Relaxed structures: P63/m Nb3Te4(10-10) on Im-3m Mo(110)

3 cells of Nb3Te4(10-10) on 16 of Mo(110), with [1-213] along [1-1-1]; the film is strained by −0.3% and −4.3% in the plane and +2.0% along its normal. The learned potential PET-MAD placed the film on the substrate, for up to three pairs of terminations. DFT then relaxed up to 6 Å on each side of the interface, with the rest of the substrate held and the rest of the film rigid, and the same atoms of each slab alone.

The interface (96 Mo, 36 Nb and 48 Te atoms), relaxed in r2SCAN+rVV10:
180
Lattice="10.9078 0 0 -3.6359 10.284 0 0 0 44.8" pbc="T T F"
Mo 0.908 1.288 7.282
Mo 3.635 1.288 7.282
Mo 6.362 1.288 7.282
Mo 9.089 1.288 7.282
Mo -0.001 3.859 7.282
Mo 2.726 3.859 7.282
Mo 5.453 3.859 7.282
Mo 8.18 3.859 7.282
Mo -0.91 6.43 7.282
Mo 1.817 6.43 7.282
Mo 4.544 6.43 7.282
Mo 7.271 6.43 7.282
Mo -1.819 9.001 7.282
Mo 0.908 9.001 7.282
Mo 3.635 9.001 7.282
Mo 6.362 9.001 7.282
Mo 0 0 9.403
Mo 2.727 0 9.403
Mo 5.454 0 9.403
Mo 8.181 0 9.403
Mo -0.909 2.571 9.403
Mo 1.818 2.571 9.403
Mo 4.545 2.571 9.403
Mo 7.272 2.571 9.403
Mo -1.818 5.142 9.403
Mo 0.909 5.142 9.403
Mo 3.636 5.142 9.403
Mo 6.363 5.142 9.403
Mo -2.727 7.713 9.403
Mo 0 7.713 9.403
Mo 2.727 7.713 9.403
Mo 5.454 7.713 9.403
Mo 0.909 1.285 11.628
Mo 3.636 1.285 11.628
Mo 6.363 1.285 11.628
Mo 9.09 1.285 11.628
Mo 0 3.856 11.628
Mo 2.727 3.856 11.628
Mo 5.454 3.856 11.628
Mo 8.181 3.856 11.628
Mo -0.909 6.427 11.628
Mo 1.818 6.427 11.628
Mo 4.545 6.427 11.628
Mo 7.272 6.427 11.628
Mo -1.818 8.998 11.628
Mo 0.909 8.998 11.628
Mo 3.636 8.998 11.628
Mo 6.363 8.998 11.628
Mo 2.726 0.004 13.849
Mo 2.721 7.705 13.848
Mo 1.815 10.283 13.848
Mo 0.002 0.001 13.864
Mo 8.182 -0.001 13.858
Mo 1.815 2.57 13.874
Mo 4.54 2.572 13.873
Mo 7.274 2.571 13.865
Mo 9.996 2.574 13.862
Mo 0.907 5.131 13.884
Mo 3.63 5.136 13.87
Mo 6.369 5.128 13.86
Mo 9.086 5.139 13.872
Mo -0.001 7.711 13.858
Mo 5.457 7.7 13.854
Mo 8.18 7.707 13.864
Mo 0.898 9.001 16.047
Mo 3.655 9.01 16.049
Mo 0.897 1.28 16.095
Mo 3.65 1.293 16.08
Mo 6.363 1.3 16.094
Mo 9.093 1.273 16.102
Mo 0.002 3.843 16.14
Mo 8.176 3.838 16.105
Mo 5.453 3.866 16.117
Mo -0.91 6.412 16.108
Mo 1.787 6.414 16.106
Mo 4.556 6.432 16.081
Mo 7.266 6.409 16.111
Mo -1.832 8.966 16.075
Mo 6.364 8.982 16.1
Mo 2.728 3.853 16.153
Mo 2.788 7.778 18.13
Mo 7.278 2.553 18.244
Mo 9.065 5.147 18.245
Mo 8.146 7.713 18.245
Mo -0.949 10.229 18.162
Mo 1.861 10.272 18.22
Mo 4.568 10.275 18.218
Mo 1.853 2.507 18.32
Mo 9.978 2.566 18.279
Mo 6.331 5.128 18.261
Mo 3.666 5.205 18.277
Mo 0.014 7.722 18.314
Mo 5.461 7.7 18.253
Mo 7.231 10.254 18.278
Mo 4.575 2.563 18.369
Mo 0.934 5.153 18.39
Nb 4.092 0.473 20.418
Nb 1.929 7.064 20.414
Nb 3.032 3.802 20.455
Te -0.86 6.196 20.613
Te 0.343 2.841 20.746
Te -2.199 9.713 20.684
Te 2.546 9.423 21.743
Te 5.107 2.606 21.808
Te 3.941 5.985 21.902
Nb -0.109 8.428 22.136
Nb 1.199 5.056 22.25
Nb 2.354 1.665 22.287
Te 0.083 0.804 23.883
Te -1.113 4.237 23.874
Te -2.331 7.653 23.871
Te 3.634 0.122 24.33
Te 1.207 7.03 24.341
Te 7.498 1.503 24.417
Te 2.432 3.576 24.387
Te 6.286 4.92 24.44
Te 5.067 8.366 24.417
Nb 5.012 2.54 24.945
Nb 3.798 5.988 24.942
Nb 2.59 9.422 24.946
Nb 9.859 2.324 25.897
Nb 8.647 5.752 25.897
Nb 7.435 9.18 25.897
Nb 1.697 1.394 26.085
Nb 0.485 4.822 26.085
Nb -0.727 8.25 26.085
Nb 6.572 1.188 27.039
Nb 5.36 4.616 27.039
Nb 4.148 8.044 27.039
Te 9.155 0.162 27.635
Te 4.073 2.245 27.551
Te 7.943 3.59 27.635
Te 2.861 5.673 27.551
Te 6.731 7.018 27.635
Te 1.649 9.101 27.551
Te 0.551 2.934 28.123
Te -0.661 6.362 28.123
Te -1.873 9.79 28.123
Nb 9.123 2.088 29.813
Nb 7.911 5.516 29.813
Nb 6.699 8.944 29.813
Te 6.521 1.142 30.133
Te 5.309 4.57 30.133
Te 4.097 7.998 30.133
Te 0.189 0.859 31.349
Te -1.023 4.287 31.349
Te -2.235 7.715 31.349
Nb 7.283 3.346 31.668
Nb 6.071 6.774 31.668
Nb 4.859 10.202 31.668
Te 5.04 2.558 33.474
Te 3.828 5.986 33.474
Te 2.616 9.414 33.474
Te 1.547 3.254 33.738
Te 0.335 6.682 33.738
Te -0.877 10.11 33.738
Te 8.538 1.869 33.839
Te 7.326 5.297 33.839
Te 6.114 8.725 33.839
Nb 0.225 0.859 34.347
Nb -0.987 4.287 34.347
Nb -2.199 7.715 34.347
Nb 5.056 0.637 35.489
Nb 3.844 4.065 35.489
Nb 2.632 7.493 35.489
Nb 6.708 3.15 35.626
Nb 5.497 6.578 35.626
Nb 4.285 10.006 35.626
Nb 0.719 2.964 36.306
Nb -0.493 6.393 36.306
Nb -1.705 9.82 36.306
Te 10.397 0.601 37.074
Te 9.185 4.029 37.074
Te 7.973 7.457 37.074
Te 3.145 1.889 37.312
Te 1.933 5.317 37.312
Te 0.721 8.745 37.312
Te 6.728 1.229 37.609
Te 5.516 4.657 37.609
Te 4.304 8.085 37.609

The strained slab of P63/m Nb3Te4(10-10) alone (36 Nb and 48 Te atoms), relaxed in r2SCAN+rVV10:
84
Lattice="10.9078 0 0 -3.6359 10.284 0 0 0 30.24" pbc="T T F"
Nb 4.176 0.284 6.535
Nb 2.965 3.713 6.535
Nb 1.753 7.14 6.535
Te 0.434 2.814 6.571
Te -0.778 6.242 6.571
Te -1.99 9.67 6.571
Te 5.053 2.523 7.875
Te 3.842 5.95 7.875
Te 2.629 9.378 7.875
Nb 2.394 1.581 8.178
Nb 1.182 5.009 8.178
Nb -0.031 8.437 8.178
Te 0.125 0.763 9.944
Te -1.087 4.191 9.944
Te -2.299 7.619 9.944
Te 3.653 0.101 10.423
Te 2.441 3.529 10.423
Te 1.229 6.957 10.423
Te 7.515 1.457 10.495
Te 6.303 4.884 10.495
Te 5.091 8.313 10.495
Nb 5.029 2.51 11.014
Nb 3.817 5.938 11.014
Nb 2.605 9.366 11.014
Nb 9.888 2.283 11.969
Nb 8.676 5.711 11.969
Nb 7.464 9.139 11.969
Nb 1.726 1.353 12.157
Nb 0.514 4.781 12.157
Nb -0.698 8.209 12.157
Nb 6.602 1.147 13.111
Nb 5.39 4.575 13.111
Nb 4.178 8.003 13.111
Te 4.102 2.204 13.623
Te 2.89 5.632 13.623
Te 1.678 9.06 13.623
Te 9.184 0.121 13.707
Te 7.972 3.549 13.707
Te 6.76 6.977 13.707
Te 0.581 2.893 14.195
Te -0.631 6.321 14.195
Te -1.843 9.749 14.195
Nb 9.152 2.047 15.884
Nb 7.94 5.475 15.884
Nb 6.728 8.903 15.884
Te 6.55 1.101 16.205
Te 5.338 4.529 16.205
Te 4.126 7.957 16.205
Te 0.218 0.818 17.421
Te -0.993 4.246 17.421
Te -2.205 7.674 17.421
Nb 7.313 3.305 17.74
Nb 6.101 6.733 17.74
Nb 4.889 10.161 17.74
Te 5.07 2.517 19.546
Te 3.858 5.945 19.546
Te 2.646 9.373 19.546
Te 1.576 3.213 19.81
Te 0.364 6.641 19.81
Te -0.848 10.069 19.81
Te 8.567 1.827 19.911
Te 7.355 5.255 19.911
Te 6.143 8.684 19.911
Nb 0.254 0.818 20.419
Nb -0.957 4.246 20.419
Nb -2.169 7.674 20.419
Nb 5.085 0.596 21.56
Nb 3.873 4.024 21.56
Nb 2.662 7.452 21.56
Nb 6.738 3.109 21.698
Nb 5.526 6.537 21.698
Nb 4.314 9.965 21.698
Nb 0.749 2.923 22.378
Nb -0.463 6.351 22.378
Nb -1.675 9.779 22.378
Te 10.427 0.56 23.146
Te 9.215 3.988 23.146
Te 8.003 7.416 23.146
Te 3.174 1.848 23.383
Te 1.962 5.276 23.383
Te 0.75 8.704 23.383
Te 6.757 1.188 23.68
Te 5.545 4.616 23.68
Te 4.333 8.044 23.68

The interface (96 Mo, 36 Nb and 48 Te atoms), relaxed in r2SCAN+rVV10:
180
Lattice="10.9078 0 0 -3.6359 10.284 0 0 0 43.2" pbc="T T F"
Mo 0.908 1.288 6.537
Mo 3.635 1.288 6.537
Mo 6.362 1.288 6.537
Mo 9.089 1.288 6.537
Mo -0.001 3.859 6.537
Mo 2.726 3.859 6.537
Mo 5.453 3.859 6.537
Mo 8.18 3.859 6.537
Mo -0.91 6.43 6.537
Mo 1.817 6.43 6.537
Mo 4.544 6.43 6.537
Mo 7.271 6.43 6.537
Mo -1.819 9.001 6.537
Mo 0.908 9.001 6.537
Mo 3.635 9.001 6.537
Mo 6.362 9.001 6.537
Mo 0 0 8.658
Mo 2.727 0 8.658
Mo 5.454 0 8.658
Mo 8.181 0 8.658
Mo -0.909 2.571 8.658
Mo 1.818 2.571 8.658
Mo 4.545 2.571 8.658
Mo 7.272 2.571 8.658
Mo -1.818 5.142 8.658
Mo 0.909 5.142 8.658
Mo 3.636 5.142 8.658
Mo 6.363 5.142 8.658
Mo -2.727 7.713 8.658
Mo 0 7.713 8.658
Mo 2.727 7.713 8.658
Mo 5.454 7.713 8.658
Mo 0.909 1.285 10.884
Mo 3.636 1.285 10.884
Mo 6.363 1.285 10.884
Mo 9.09 1.285 10.884
Mo 0 3.856 10.884
Mo 2.727 3.856 10.884
Mo 5.454 3.856 10.884
Mo 8.181 3.856 10.884
Mo -0.909 6.427 10.884
Mo 1.818 6.427 10.884
Mo 4.545 6.427 10.884
Mo 7.272 6.427 10.884
Mo -1.818 8.998 10.884
Mo 0.909 8.998 10.884
Mo 3.636 8.998 10.884
Mo 6.363 8.998 10.884
Mo 2.724 0.004 13.127
Mo 5.458 0.008 13.118
Mo 8.193 0.001 13.12
Mo -0.91 2.573 13.12
Mo 1.823 2.567 13.12
Mo 4.555 2.573 13.113
Mo 7.274 2.574 13.12
Mo 0.915 5.142 13.106
Mo 3.648 5.136 13.115
Mo 6.369 5.149 13.127
Mo 9.083 5.147 13.113
Mo -0.01 7.716 13.107
Mo 2.74 7.718 13.12
Mo 5.461 7.707 13.127
Mo 8.171 7.719 13.118
Mo 7.267 10.281 13.126
Mo 6.376 1.277 15.335
Mo 8.179 3.845 15.349
Mo -0.029 3.857 15.31
Mo 2.744 3.86 15.338
Mo -0.934 6.435 15.311
Mo 1.826 6.422 15.303
Mo 0.907 8.988 15.323
Mo 3.638 8.982 15.348
Mo 0.891 1.292 15.368
Mo 3.651 1.292 15.387
Mo 9.082 1.28 15.36
Mo 5.472 3.856 15.373
Mo 4.56 6.423 15.376
Mo 7.295 6.438 15.386
Mo -1.814 9.021 15.373
Mo 6.373 8.998 15.393
Mo 1.777 2.596 17.423
Mo 0.902 5.164 17.384
Mo 0.019 7.727 17.391
Mo 10.867 0.025 17.544
Mo 4.556 2.567 17.534
Mo 7.328 2.56 17.543
Mo 3.648 5.145 17.53
Mo 2.779 7.747 17.522
Mo 1.838 10.273 17.494
Mo 2.728 0.036 17.56
Mo -0.917 2.611 17.642
Mo -1.796 5.144 17.559
Mo 6.417 5.146 17.597
Mo 5.505 7.682 17.553
Mo 4.562 10.275 17.59
Mo 8.15 7.722 17.668
Te 0.626 8.983 19.723
Te 2.882 2.045 19.837
Te 1.875 5.547 19.841
Te 6.39 1.398 19.873
Te 4.232 8.342 19.948
Te 5.145 4.744 20.003
Te -1.541 6.271 20.036
Te -3.012 9.56 20.114
Te -0.348 2.941 20.238
Nb 7.881 3.858 20.228
Nb 9.031 0.693 20.334
Nb 6.72 6.953 20.388
Nb 3.027 0.117 21.76
Nb 1.86 3.65 21.845
Nb 0.665 7.083 21.771
Nb 4.595 2.645 21.877
Nb 2.189 9.521 21.898
Nb 3.449 6.112 21.962
Nb 8.289 5.894 22.585
Nb 9.534 2.456 22.723
Nb 7.102 9.353 22.747
Te 8.235 0.099 23.004
Te 7.039 3.506 22.966
Te 5.85 6.959 23.079
Te 1.132 1.421 23.422
Te -0.111 4.886 23.412
Te -1.324 8.251 23.408
Te 4.696 0.752 23.927
Te 3.556 4.201 23.986
Te 2.299 7.644 23.965
Nb 1.052 3.337 25.542
Nb -0.16 6.765 25.542
Nb -1.372 10.193 25.542
Te 9.357 2.391 25.863
Te 8.145 5.819 25.863
Te 6.933 9.247 25.863
Te 3.026 2.107 27.079
Te 1.814 5.535 27.079
Te 0.602 8.963 27.079
Nb 0.424 1.167 27.397
Nb -0.788 4.595 27.397
Nb -2 8.023 27.397
Te 8.995 0.317 29.088
Te 7.783 3.745 29.088
Te 6.571 7.173 29.088
Te 0.389 3.089 29.578
Te -0.823 6.518 29.578
Te -2.035 9.945 29.578
Te 5.472 1.006 29.664
Te 4.26 4.434 29.664
Te 3.048 7.862 29.664
Nb 2.971 2.061 30.177
Nb 1.759 5.489 30.177
Nb 0.547 8.917 30.177
Nb 7.848 1.859 31.127
Nb 6.636 5.287 31.127
Nb 5.424 8.715 31.127
Nb -0.315 0.929 31.315
Nb -1.526 4.357 31.315
Nb -2.738 7.785 31.315
Nb 4.561 0.705 32.272
Nb 3.349 4.133 32.272
Nb 2.137 7.561 32.272
Te 2.069 1.753 32.798
Te 0.857 5.181 32.798
Te -0.355 8.609 32.798
Te 5.935 3.117 32.867
Te 4.723 6.545 32.867
Te 3.511 9.973 32.867
Te 9.452 2.448 33.342
Te 8.24 5.876 33.342
Te 7.028 9.304 33.342
Nb 7.119 1.616 35.077
Nb 5.907 5.044 35.077
Nb 4.695 8.472 35.077
Te 4.451 0.666 35.428
Te 3.239 4.094 35.428
Te 2.027 7.522 35.428
Te 9.128 0.397 36.682
Nb 5.392 2.927 36.728
Te 7.916 3.825 36.682
Nb 4.18 6.355 36.728
Te 6.704 7.253 36.682
Nb 2.968 9.783 36.728

The strained slab of P63/m Nb3Te4(10-10) alone (36 Nb and 48 Te atoms), relaxed in r2SCAN+rVV10:
84
Lattice="10.9078 0 0 -3.6359 10.284 0 0 0 30.24" pbc="T T F"
Te 2.929 2.036 6.535
Te 1.717 5.464 6.535
Te 0.505 8.892 6.535
Te 6.487 1.366 6.881
Te 5.275 4.794 6.88
Te 4.063 8.222 6.88
Te -0.748 2.662 7.117
Te -1.96 6.089 7.117
Te -3.172 9.518 7.117
Nb 8.922 0.295 7.844
Nb 7.71 3.723 7.844
Nb 6.498 7.151 7.844
Nb 2.913 0.105 8.534
Nb 1.701 3.534 8.534
Nb 0.49 6.961 8.534
Nb 4.586 2.621 8.667
Nb 3.375 6.047 8.667
Nb 2.163 9.474 8.667
Nb 9.365 2.382 9.83
Nb 8.153 5.81 9.83
Nb 6.942 9.238 9.83
Te 1.066 1.375 10.311
Te -0.146 4.802 10.312
Te -1.358 8.231 10.311
Te 6.85 3.42 10.429
Te 5.638 6.848 10.429
Te 4.426 10.276 10.429
Te 4.576 0.69 10.684
Te 3.363 4.118 10.685
Te 2.152 7.545 10.685
Nb 1.15 3.341 12.498
Nb -0.062 6.769 12.498
Nb -1.275 10.197 12.498
Te 9.455 2.394 12.818
Te 8.243 5.822 12.818
Te 7.031 9.25 12.818
Te 3.124 2.111 14.035
Te 1.912 5.539 14.035
Te 0.7 8.967 14.035
Nb 0.522 1.17 14.353
Nb -0.69 4.598 14.353
Nb -1.902 8.026 14.353
Te 9.092 0.321 16.044
Te 7.88 3.748 16.044
Te 6.668 7.176 16.044
Te 0.487 3.093 16.533
Te -0.725 6.521 16.533
Te -1.937 9.949 16.533
Te 5.57 1.01 16.62
Te 4.358 4.438 16.62
Te 3.146 7.866 16.62
Nb 3.069 2.065 17.133
Nb 1.857 5.493 17.133
Nb 0.645 8.921 17.133
Nb 7.946 1.862 18.083
Nb 6.734 5.29 18.083
Nb 5.522 8.718 18.083
Nb -0.217 0.932 18.271
Nb -1.429 4.36 18.271
Nb -2.64 7.788 18.271
Nb 4.659 0.709 19.227
Nb 3.447 4.137 19.227
Nb 2.235 7.565 19.227
Te 2.167 1.756 19.754
Te 6.033 3.12 19.823
Te 0.955 5.184 19.754
Te 4.821 6.548 19.823
Te -0.257 8.613 19.754
Te 3.609 9.976 19.823
Te 9.55 2.452 20.298
Te 8.338 5.88 20.298
Te 7.126 9.308 20.298
Nb 7.217 1.62 22.033
Nb 6.005 5.048 22.033
Nb 4.793 8.476 22.033
Te 4.549 0.67 22.384
Te 3.337 4.098 22.384
Te 2.125 7.526 22.384
Te 9.226 0.401 23.638
Te 8.014 3.829 23.638
Te 6.802 7.257 23.638
Nb 5.49 2.931 23.683
Nb 4.278 6.359 23.683
Nb 3.066 9.787 23.683
